Relaxed structures from a DFT study of a neutral P atom on Si's site in clean Si(001)-2×1, with its top layer of P

They can include metastable forms and reference structures, such as a clean host or a free molecule. Learned potentials proposed many of the starting structures, and made any amorphous part.

A slab (H32P17Si207, net moment 1 μB), relaxed in r2SCAN+rVV10 with the first 64 atoms held:
256
Lattice="15.3748 0 0 0 15.3748 0 0 0 32.5" pbc="T T F"
H 1.133 1.922 6
H 2.711 1.922 6
H 4.977 1.922 6
H 6.554 1.922 6
H 8.82 1.922 6
H 10.398 1.922 6
H 12.664 1.922 6
H 14.242 1.922 6
H 1.133 5.766 6
H 2.711 5.766 6
H 4.977 5.766 6
H 6.554 5.766 6
H 8.82 5.766 6
H 10.398 5.766 6
H 12.664 5.766 6
H 14.242 5.766 6
H 1.133 9.609 6
H 2.711 9.609 6
H 4.977 9.609 6
H 6.554 9.609 6
H 8.82 9.609 6
H 10.398 9.609 6
H 12.664 9.609 6
H 14.242 9.609 6
H 1.133 13.453 6
H 2.711 13.453 6
H 4.977 13.453 6
H 6.554 13.453 6
H 8.82 13.453 6
H 10.398 13.453 6
H 12.664 13.453 6
H 14.242 13.453 6
Si 0 1.922 6.968
Si 3.844 1.922 6.968
Si 7.687 1.922 6.968
Si 11.531 1.922 6.968
Si 0 5.766 6.968
Si 3.844 5.766 6.968
Si 7.687 5.766 6.968
Si 11.531 5.766 6.968
Si 0 9.609 6.968
Si 3.844 9.609 6.968
Si 7.687 9.609 6.968
Si 11.531 9.609 6.968
Si 0 13.453 6.968
Si 3.844 13.453 6.968
Si 7.687 13.453 6.968
Si 11.531 13.453 6.968
Si 0 0 8.327
Si 3.844 0 8.327
Si 7.687 0 8.327
Si 11.531 0 8.327
Si 0 3.844 8.327
Si 3.844 3.844 8.327
Si 7.687 3.844 8.327
Si 11.531 3.844 8.327
Si 0 7.687 8.327
Si 3.844 7.687 8.327
Si 7.687 7.687 8.327
Si 11.531 7.687 8.327
Si 0 11.531 8.327
Si 3.844 11.531 8.327
Si 7.687 11.531 8.327
Si 11.531 11.531 8.327
Si 1.922 0 9.679
Si 5.766 0 9.69
Si 9.609 0 9.679
Si 13.453 0 9.692
Si 1.922 3.844 9.678
Si 5.766 3.844 9.689
Si 9.609 3.844 9.678
Si 13.453 3.844 9.69
Si 1.922 7.687 9.678
Si 5.766 7.687 9.689
Si 9.609 7.687 9.678
Si 13.453 7.687 9.69
Si 1.922 11.531 9.678
Si 5.766 11.531 9.689
Si 9.609 11.531 9.678
Si 13.453 11.531 9.69
Si 1.921 1.922 11.032
Si 9.61 1.922 11.032
Si 1.921 5.766 11.032
Si 9.61 5.766 11.032
Si 1.921 9.609 11.032
Si 9.61 9.609 11.032
Si 1.921 13.452 11.032
Si 9.61 13.452 11.032
Si 5.766 1.923 11.053
Si 13.453 1.924 11.055
Si 5.766 5.765 11.052
Si 13.453 5.765 11.053
Si 5.765 9.61 11.052
Si 13.453 9.609 11.053
Si 5.766 13.452 11.053
Si 13.453 13.451 11.055
Si 0.013 1.925 12.403
Si 3.831 1.922 12.4
Si 7.7 1.922 12.4
Si 11.518 1.924 12.403
Si 0.013 5.766 12.402
Si 3.832 5.765 12.399
Si 7.7 5.765 12.399
Si 11.519 5.765 12.402
Si 0.012 9.609 12.402
Si 3.831 9.61 12.399
Si 7.7 9.61 12.399
Si 11.518 9.609 12.402
Si 0.013 13.451 12.403
Si 3.831 13.452 12.4
Si 7.7 13.453 12.4
Si 11.518 13.45 12.403
Si 0.018 0 13.758
Si 3.824 0 13.757
Si 7.708 0 13.757
Si 11.513 0 13.757
Si 0.021 3.847 13.764
Si 3.824 3.844 13.759
Si 7.708 3.845 13.759
Si 11.511 3.847 13.764
Si 0.019 7.687 13.76
Si 3.823 7.687 13.756
Si 7.708 7.687 13.756
Si 11.513 7.687 13.76
Si 0.02 11.528 13.764
Si 3.824 11.53 13.759
Si 7.708 11.53 13.759
Si 11.511 11.528 13.764
Si 5.766 0 15.073
Si 13.453 0 15.077
Si 5.766 3.84 15.075
Si 13.453 3.844 15.08
Si 5.766 7.687 15.072
Si 13.453 7.687 15.079
Si 5.766 11.535 15.075
Si 13.453 11.531 15.08
Si 1.92 0 15.154
Si 9.611 0 15.154
Si 1.926 3.848 15.164
Si 9.606 3.847 15.163
Si 1.923 7.687 15.156
Si 9.608 7.687 15.156
Si 1.925 11.528 15.163
Si 9.605 11.527 15.164
Si 5.766 1.92 16.417
Si 13.453 1.921 16.42
Si 5.765 5.764 16.412
Si 13.453 5.766 16.421
Si 5.766 9.61 16.412
Si 13.453 9.609 16.421
Si 5.765 13.454 16.417
Si 13.453 13.454 16.42
Si 1.919 1.921 16.53
Si 9.614 1.92 16.53
Si 1.923 5.776 16.54
Si 9.608 5.775 16.54
Si 1.923 9.599 16.539
Si 9.609 9.599 16.54
Si 1.918 13.455 16.53
Si 9.612 13.454 16.53
Si 3.901 1.917 17.825
Si 7.632 1.916 17.825
Si 11.591 1.92 17.833
Si 15.316 1.92 17.833
Si 3.914 5.757 17.835
Si 7.616 5.756 17.834
Si 11.591 5.765 17.836
Si 15.314 5.765 17.835
Si 3.915 9.619 17.833
Si 7.617 9.617 17.835
Si 11.592 9.61 17.835
Si 15.315 9.61 17.836
Si 3.9 13.458 17.825
Si 7.631 13.458 17.825
Si 11.591 13.454 17.833
Si 15.315 13.454 17.833
Si 3.925 0 19.188
Si 7.606 -0.001 19.189
Si 11.618 0 19.194
Si 15.289 -0.001 19.194
Si 3.922 3.835 19.186
Si 7.609 3.834 19.185
Si 11.62 3.842 19.192
Si 15.286 3.842 19.191
Si 3.917 7.689 19.189
Si 7.613 7.686 19.19
Si 11.618 7.687 19.189
Si 15.287 7.687 19.19
Si 3.923 11.54 19.185
Si 7.61 11.539 19.186
Si 11.62 11.533 19.191
Si 15.287 11.533 19.191
Si 1.921 0 20.374
Si 9.611 0 20.374
Si 1.918 3.838 20.373
Si 9.612 3.838 20.372
Si 1.917 7.688 20.384
Si 9.614 7.687 20.384
Si 1.919 11.537 20.372
Si 9.613 11.536 20.373
Si 5.766 0 20.698
Si 13.453 0 20.713
Si 5.766 3.844 20.683
Si 13.453 3.843 20.712
P 5.766 7.687 20.674
Si 13.453 7.687 20.715
Si 5.766 11.531 20.682
Si 13.454 11.531 20.712
Si 1.91 5.761 21.648
Si 9.622 5.76 21.648
Si 1.91 9.615 21.648
Si 9.622 9.614 21.648
Si 1.923 1.92 21.657
Si 9.609 1.919 21.657
Si 1.923 13.455 21.657
Si 9.609 13.455 21.657
Si 5.766 1.926 22.123
Si 13.453 1.923 22.132
Si 5.767 5.779 22.093
Si 13.453 5.765 22.131
Si 5.766 9.595 22.093
Si 13.453 9.61 22.132
Si 5.765 13.448 22.123
Si 13.453 13.452 22.132
Si 0.232 1.921 23.23
Si 3.623 1.92 23.221
Si 7.91 1.92 23.221
Si 11.301 1.922 23.229
Si 0.228 5.769 23.23
Si 3.614 5.79 23.201
Si 7.918 5.79 23.2
Si 11.304 5.767 23.231
Si 0.229 9.607 23.231
Si 3.614 9.585 23.2
Si 7.919 9.584 23.201
Si 11.303 9.606 23.23
Si 0.231 13.453 23.229
Si 3.623 13.454 23.221
Si 7.908 13.455 23.221
Si 11.3 13.452 23.23
P 0.783 0.001 24.498
P 3.078 -0.001 24.494
P 8.452 0.001 24.495
P 10.747 -0.001 24.497
P 0.8 3.848 24.488
P 10.733 3.846 24.489
P 3.096 3.854 24.477
P 8.436 3.853 24.476
P 0.783 7.688 24.495
P 3.081 7.687 24.488
P 8.45 7.688 24.489
P 10.747 7.687 24.494
P 0.799 11.527 24.489
P 3.096 11.521 24.476
P 8.436 11.52 24.476
P 10.732 11.526 24.489

A slab (H32P17Si207, net moment 1 μB), relaxed in r2SCAN+rVV10 with the first 64 atoms held:
256
Lattice="15.3748 0 0 0 15.3748 0 0 0 32.5" pbc="T T F"
H 1.133 1.922 6
H 2.711 1.922 6
H 4.977 1.922 6
H 6.554 1.922 6
H 8.82 1.922 6
H 10.398 1.922 6
H 12.664 1.922 6
H 14.242 1.922 6
H 1.133 5.766 6
H 2.711 5.766 6
H 4.977 5.766 6
H 6.554 5.766 6
H 8.82 5.766 6
H 10.398 5.766 6
H 12.664 5.766 6
H 14.242 5.766 6
H 1.133 9.609 6
H 2.711 9.609 6
H 4.977 9.609 6
H 6.554 9.609 6
H 8.82 9.609 6
H 10.398 9.609 6
H 12.664 9.609 6
H 14.242 9.609 6
H 1.133 13.453 6
H 2.711 13.453 6
H 4.977 13.453 6
H 6.554 13.453 6
H 8.82 13.453 6
H 10.398 13.453 6
H 12.664 13.453 6
H 14.242 13.453 6
Si 0 1.922 6.968
Si 3.844 1.922 6.968
Si 7.687 1.922 6.968
Si 11.531 1.922 6.968
Si 0 5.766 6.968
Si 3.844 5.766 6.968
Si 7.687 5.766 6.968
Si 11.531 5.766 6.968
Si 0 9.609 6.968
Si 3.844 9.609 6.968
Si 7.687 9.609 6.968
Si 11.531 9.609 6.968
Si 0 13.453 6.968
Si 3.844 13.453 6.968
Si 7.687 13.453 6.968
Si 11.531 13.453 6.968
Si 0 0 8.327
Si 3.844 0 8.327
Si 7.687 0 8.327
Si 11.531 0 8.327
Si 0 3.844 8.327
Si 3.844 3.844 8.327
Si 7.687 3.844 8.327
Si 11.531 3.844 8.327
Si 0 7.687 8.327
Si 3.844 7.687 8.327
Si 7.687 7.687 8.327
Si 11.531 7.687 8.327
Si 0 11.531 8.327
Si 3.844 11.531 8.327
Si 7.687 11.531 8.327
Si 11.531 11.531 8.327
Si 1.922 0 9.682
Si 5.765 0 9.69
Si 9.609 0 9.679
Si 13.453 0 9.69
Si 1.922 3.844 9.679
Si 5.766 3.844 9.689
Si 9.609 3.843 9.678
Si 13.453 3.844 9.689
Si 1.922 7.687 9.679
Si 5.766 7.687 9.689
Si 9.609 7.687 9.678
Si 13.453 7.687 9.689
Si 1.922 11.531 9.679
Si 5.766 11.531 9.689
Si 9.609 11.531 9.678
Si 13.453 11.531 9.689
Si 1.922 1.924 11.036
Si 9.609 1.922 11.033
Si 1.922 5.765 11.033
Si 9.609 5.765 11.031
Si 1.922 9.609 11.033
Si 9.609 9.609 11.031
Si 1.922 13.45 11.036
Si 9.609 13.452 11.033
Si 5.765 1.922 11.052
Si 13.453 1.922 11.052
Si 5.765 5.766 11.051
Si 13.453 5.766 11.051
Si 5.765 9.609 11.051
Si 13.453 9.609 11.051
Si 5.765 13.453 11.052
Si 13.453 13.452 11.052
Si 0.01 1.925 12.404
Si 3.834 1.925 12.404
Si 7.699 1.922 12.401
Si 11.52 1.922 12.401
Si 0.011 5.766 12.401
Si 3.832 5.766 12.4
Si 7.7 5.765 12.399
Si 11.519 5.765 12.399
Si 0.011 9.609 12.4
Si 3.832 9.609 12.401
Si 7.7 9.61 12.399
Si 11.519 9.609 12.399
Si 3.834 13.45 12.404
Si 0.01 13.45 12.404
Si 7.699 13.453 12.401
Si 11.519 13.452 12.401
Si 0.019 0 13.758
Si 3.825 0 13.758
Si 7.705 0 13.758
Si 11.513 0 13.758
Si 0.015 3.848 13.764
Si 3.828 3.848 13.764
Si 7.705 3.845 13.759
Si 11.513 3.845 13.759
Si 0.019 7.688 13.758
Si 3.825 7.687 13.758
Si 7.705 7.688 13.757
Si 11.513 7.687 13.756
Si 0.015 11.527 13.764
Si 3.828 11.527 13.764
Si 7.705 11.53 13.759
Si 11.513 11.529 13.759
Si 5.765 0 15.077
Si 13.454 0 15.077
Si 5.771 3.85 15.086
Si 13.448 3.85 15.086
Si 5.766 7.687 15.077
Si 13.452 7.687 15.077
Si 5.771 11.525 15.086
Si 13.448 11.525 15.087
Si 1.922 0 15.155
Si 9.609 0 15.153
Si 1.922 3.845 15.156
Si 9.609 3.841 15.153
Si 1.922 7.687 15.155
Si 9.609 7.687 15.152
Si 1.922 11.53 15.156
Si 9.609 11.534 15.153
Si 5.763 1.922 16.419
Si 13.456 1.922 16.419
Si 5.768 5.778 16.431
Si 13.451 5.777 16.431
Si 5.768 9.597 16.431
Si 13.45 9.597 16.431
Si 5.763 13.453 16.419
Si 13.456 13.453 16.419
Si 1.922 1.923 16.527
Si 9.609 1.921 16.528
Si 1.922 5.767 16.528
Si 9.609 5.766 16.524
Si 1.922 9.608 16.528
Si 9.609 9.609 16.524
Si 1.922 13.452 16.527
Si 9.609 13.453 16.528
Si 3.899 1.922 17.831
Si 7.628 1.919 17.826
Si 11.59 1.919 17.826
Si 15.319 1.922 17.83
Si 3.899 5.766 17.833
Si 7.642 5.763 17.839
Si 11.576 5.763 17.839
Si 15.32 5.766 17.833
Si 3.899 9.609 17.833
Si 7.642 9.612 17.839
Si 11.576 9.612 17.839
Si 15.32 9.609 17.833
Si 3.899 13.453 17.83
Si 7.628 13.456 17.826
Si 11.59 13.456 17.826
Si 15.319 13.453 17.831
Si 3.923 0 19.188
Si 7.6 0 19.187
Si 11.618 0 19.186
Si 15.295 0 19.188
Si 3.922 3.844 19.189
Si 7.593 3.839 19.187
Si 11.625 3.839 19.187
Si 15.295 3.843 19.189
Si 3.928 7.688 19.186
Si 7.604 7.687 19.208
Si 11.614 7.688 19.207
Si 15.29 7.687 19.187
Si 3.923 11.531 19.19
Si 7.594 11.535 19.187
Si 11.625 11.536 19.187
Si 15.296 11.531 19.189
Si 9.609 3.855 20.347
Si 9.61 11.52 20.347
Si 1.922 0 20.378
Si 9.609 0 20.362
Si 1.921 3.843 20.38
Si 1.922 7.687 20.381
P 9.609 7.687 20.377
Si 1.922 11.532 20.38
Si 5.761 0 20.7
Si 13.457 0 20.7
Si 5.759 3.843 20.704
Si 13.46 3.843 20.704
Si 5.76 7.687 20.716
Si 13.458 7.687 20.716
Si 5.759 11.532 20.704
Si 13.46 11.532 20.704
Si 9.609 1.93 21.641
Si 9.609 5.782 21.639
Si 9.609 9.593 21.639
Si 9.609 13.445 21.641
Si 1.922 1.921 21.66
Si 1.922 5.766 21.659
Si 1.922 9.609 21.659
Si 1.922 13.454 21.66
Si 5.76 1.921 22.118
Si 13.458 1.92 22.118
Si 5.751 5.764 22.12
Si 13.467 5.764 22.12
Si 5.751 9.611 22.12
Si 13.468 9.611 22.12
Si 5.76 13.454 22.118
Si 13.458 13.454 22.118
Si 0.226 1.921 23.229
Si 3.618 1.921 23.23
Si 7.911 1.923 23.204
Si 11.307 1.923 23.205
Si 0.232 5.766 23.233
Si 3.612 5.765 23.233
Si 7.9 5.795 23.201
Si 11.318 5.794 23.2
Si 0.232 9.609 23.233
Si 3.612 9.609 23.233
Si 7.901 9.581 23.2
Si 11.318 9.581 23.201
Si 0.226 13.455 23.23
Si 3.618 13.453 23.229
Si 7.911 13.453 23.205
Si 11.308 13.452 23.204
P 8.462 3.871 24.438
P 10.757 3.869 24.438
P 8.462 11.505 24.438
P 10.757 11.504 24.438
P 0.773 0.001 24.5
P 3.07 0 24.5
P 8.462 0 24.474
P 10.756 0 24.473
P 0.774 3.843 24.5
P 3.07 3.842 24.5
P 0.774 7.688 24.503
P 3.069 7.687 24.503
P 8.46 7.688 24.482
P 10.757 7.687 24.482
P 0.774 11.533 24.5
P 3.07 11.532 24.5

A slab (H32P17Si207, net moment 0.8 μB), relaxed in r2SCAN+rVV10 with the first 64 atoms held:
256
Lattice="15.3748 0 0 0 15.3748 0 0 0 32.5" pbc="T T F"
H 1.133 1.922 6
H 2.711 1.922 6
H 4.977 1.922 6
H 6.554 1.922 6
H 8.82 1.922 6
H 10.398 1.922 6
H 12.664 1.922 6
H 14.242 1.922 6
H 1.133 5.766 6
H 2.711 5.766 6
H 4.977 5.766 6
H 6.554 5.766 6
H 8.82 5.766 6
H 10.398 5.766 6
H 12.664 5.766 6
H 14.242 5.766 6
H 1.133 9.609 6
H 2.711 9.609 6
H 4.977 9.609 6
H 6.554 9.609 6
H 8.82 9.609 6
H 10.398 9.609 6
H 12.664 9.609 6
H 14.242 9.609 6
H 1.133 13.453 6
H 2.711 13.453 6
H 4.977 13.453 6
H 6.554 13.453 6
H 8.82 13.453 6
H 10.398 13.453 6
H 12.664 13.453 6
H 14.242 13.453 6
Si 0 1.922 6.968
Si 3.844 1.922 6.968
Si 7.687 1.922 6.968
Si 11.531 1.922 6.968
Si 0 5.766 6.968
Si 3.844 5.766 6.968
Si 7.687 5.766 6.968
Si 11.531 5.766 6.968
Si 0 9.609 6.968
Si 3.844 9.609 6.968
Si 7.687 9.609 6.968
Si 11.531 9.609 6.968
Si 0 13.453 6.968
Si 3.844 13.453 6.968
Si 7.687 13.453 6.968
Si 11.531 13.453 6.968
Si 0 0 8.327
Si 3.844 0 8.327
Si 7.687 0 8.327
Si 11.531 0 8.327
Si 0 3.844 8.327
Si 3.844 3.844 8.327
Si 7.687 3.844 8.327
Si 11.531 3.844 8.327
Si 0 7.687 8.327
Si 3.844 7.687 8.327
Si 7.687 7.687 8.327
Si 11.531 7.687 8.327
Si 0 11.531 8.327
Si 3.844 11.531 8.327
Si 7.687 11.531 8.327
Si 11.531 11.531 8.327
Si 1.923 0.003 9.681
Si 5.765 0 9.689
Si 9.609 0 9.678
Si 13.452 0.002 9.69
Si 1.922 3.844 9.679
Si 5.766 3.843 9.688
Si 9.609 3.843 9.678
Si 13.452 3.844 9.69
Si 1.922 7.687 9.679
Si 5.766 7.688 9.688
Si 9.609 7.688 9.678
Si 13.452 7.688 9.689
Si 1.923 11.529 9.681
Si 5.765 11.531 9.689
Si 9.609 11.531 9.678
Si 13.452 11.529 9.691
Si 1.925 1.926 11.038
Si 9.61 1.922 11.031
Si 1.921 5.766 11.032
Si 5.765 5.766 11.05
Si 9.609 5.766 11.029
Si 1.925 9.606 11.037
Si 9.61 9.609 11.031
Si 1.921 13.453 11.031
Si 9.609 13.453 11.031
Si 5.765 1.923 11.051
Si 13.451 1.924 11.054
Si 13.452 5.766 11.052
Si 5.764 9.609 11.051
Si 13.45 9.606 11.055
Si 5.764 13.454 11.051
Si 13.452 13.453 11.051
Si 0.012 1.923 12.401
Si 3.838 1.927 12.409
Si 7.699 1.919 12.397
Si 11.516 1.924 12.405
Si 0.011 5.766 12.4
Si 3.833 5.766 12.4
Si 7.699 5.766 12.396
Si 11.517 5.766 12.4
Si 0.011 9.609 12.401
Si 3.837 9.604 12.409
Si 7.699 9.613 12.397
Si 11.514 9.605 12.406
Si 0.011 13.454 12.399
Si 3.831 13.454 12.398
Si 7.698 13.454 12.397
Si 11.518 13.453 12.398
Si 0.017 0.001 13.757
Si 3.823 0 13.757
Si 7.705 0 13.757
Si 11.513 -0.001 13.757
Si 0.018 3.845 13.757
Si 7.706 3.843 13.751
Si 3.83 3.856 13.771
Si 11.509 3.852 13.765
Si 0.017 7.687 13.758
Si 3.829 7.676 13.77
Si 7.705 7.69 13.752
Si 11.509 7.678 13.767
Si 0.017 11.531 13.756
Si 3.822 11.533 13.757
Si 7.705 11.533 13.756
Si 11.512 11.532 13.757
Si 13.452 0 15.076
Si 5.782 3.842 15.088
Si 13.452 3.844 15.078
Si 5.781 7.692 15.088
Si 13.452 7.689 15.079
Si 5.763 11.536 15.073
Si 13.452 11.532 15.076
Si 5.764 15.372 15.073
Si 1.919 0 15.153
Si 1.92 3.845 15.155
Si 9.597 3.836 15.157
Si 1.92 7.688 15.156
Si 9.595 7.694 15.16
Si 1.919 11.533 15.152
Si 9.608 11.536 15.15
Si 9.609 15.371 15.15
Si 5.757 1.916 16.417
Si 13.453 1.921 16.418
Si 5.766 5.767 16.439
Si 13.445 5.766 16.416
Si 5.757 9.617 16.417
Si 13.453 9.611 16.418
Si 5.761 13.454 16.419
Si 13.452 13.454 16.418
Si 1.916 1.923 16.526
Si 9.612 1.917 16.526
Si 1.923 5.766 16.524
Si 9.615 5.763 16.529
Si 1.916 9.612 16.526
Si 9.612 9.617 16.527
Si 1.918 13.453 16.525
Si 9.609 13.453 16.528
Si 3.892 1.922 17.829
Si 7.629 1.93 17.809
Si 11.589 1.922 17.829
Si 15.315 1.922 17.829
Si 3.899 5.767 17.845
P 7.628 5.768 17.828
Si 11.588 5.766 17.843
Si 15.313 5.767 17.831
Si 3.892 9.613 17.829
Si 7.628 9.603 17.81
Si 11.589 9.612 17.829
Si 15.316 9.61 17.829
Si 3.896 13.454 17.826
Si 7.627 13.454 17.825
Si 11.589 13.454 17.827
Si 15.315 13.454 17.829
Si 3.92 0 19.185
Si 7.601 0.009 19.188
Si 11.614 0 19.185
Si 15.289 0.001 19.187
Si 3.915 3.842 19.188
Si 11.624 3.842 19.19
Si 15.289 3.844 19.186
Si 7.608 3.855 19.179
Si 3.915 7.693 19.187
Si 7.604 7.679 19.181
Si 11.623 7.692 19.188
Si 15.288 7.688 19.186
Si 3.919 11.535 19.187
Si 7.601 11.524 19.189
Si 11.614 11.534 19.187
Si 15.29 11.532 19.187
Si 1.917 0.001 20.376
Si 9.607 0.001 20.367
Si 1.913 3.846 20.378
Si 9.617 3.863 20.363
Si 1.912 7.688 20.377
Si 9.615 7.671 20.362
Si 1.917 11.533 20.377
Si 9.608 11.532 20.368
Si 5.76 0.003 20.696
Si 13.452 0.001 20.702
Si 13.457 3.846 20.706
Si 5.754 3.867 20.69
Si 5.754 7.67 20.691
Si 13.457 7.688 20.706
Si 5.76 11.532 20.697
Si 13.452 11.533 20.702
Si 9.593 1.928 21.638
Si 9.593 9.604 21.638
Si 9.602 13.455 21.65
Si 1.917 1.923 21.656
Si 1.914 5.768 21.659
Si 9.604 5.767 21.664
Si 1.916 9.61 21.656
Si 1.918 13.455 21.659
Si 5.767 1.93 22.102
Si 13.452 1.923 22.12
Si 5.757 5.768 22.127
Si 13.452 5.767 22.123
Si 5.766 9.605 22.104
Si 13.452 9.611 22.12
Si 5.761 13.455 22.114
Si 13.451 13.454 22.119
Si 0.223 1.924 23.228
Si 3.619 1.931 23.217
Si 7.906 1.926 23.215
Si 11.297 1.933 23.209
Si 0.22 5.768 23.232
Si 3.612 5.767 23.227
Si 7.903 5.768 23.228
Si 11.305 5.766 23.226
Si 0.223 9.61 23.228
Si 3.617 9.605 23.218
Si 7.905 9.607 23.215
Si 11.297 9.602 23.209
Si 0.221 13.456 23.229
Si 3.62 13.454 23.223
Si 7.904 13.455 23.217
Si 11.302 13.453 23.215
P 0.778 0.004 24.496
P 3.076 0.007 24.491
P 8.451 0.006 24.484
P 10.747 0.01 24.476
P 0.774 3.846 24.498
P 3.07 3.843 24.496
P 8.454 3.845 24.49
P 10.751 3.842 24.491
P 0.772 7.69 24.5
P 3.069 7.691 24.496
P 8.453 7.69 24.492
P 10.75 7.691 24.491
P 0.779 11.532 24.494
P 3.075 11.526 24.491
P 8.454 11.53 24.482
P 10.749 11.523 24.476
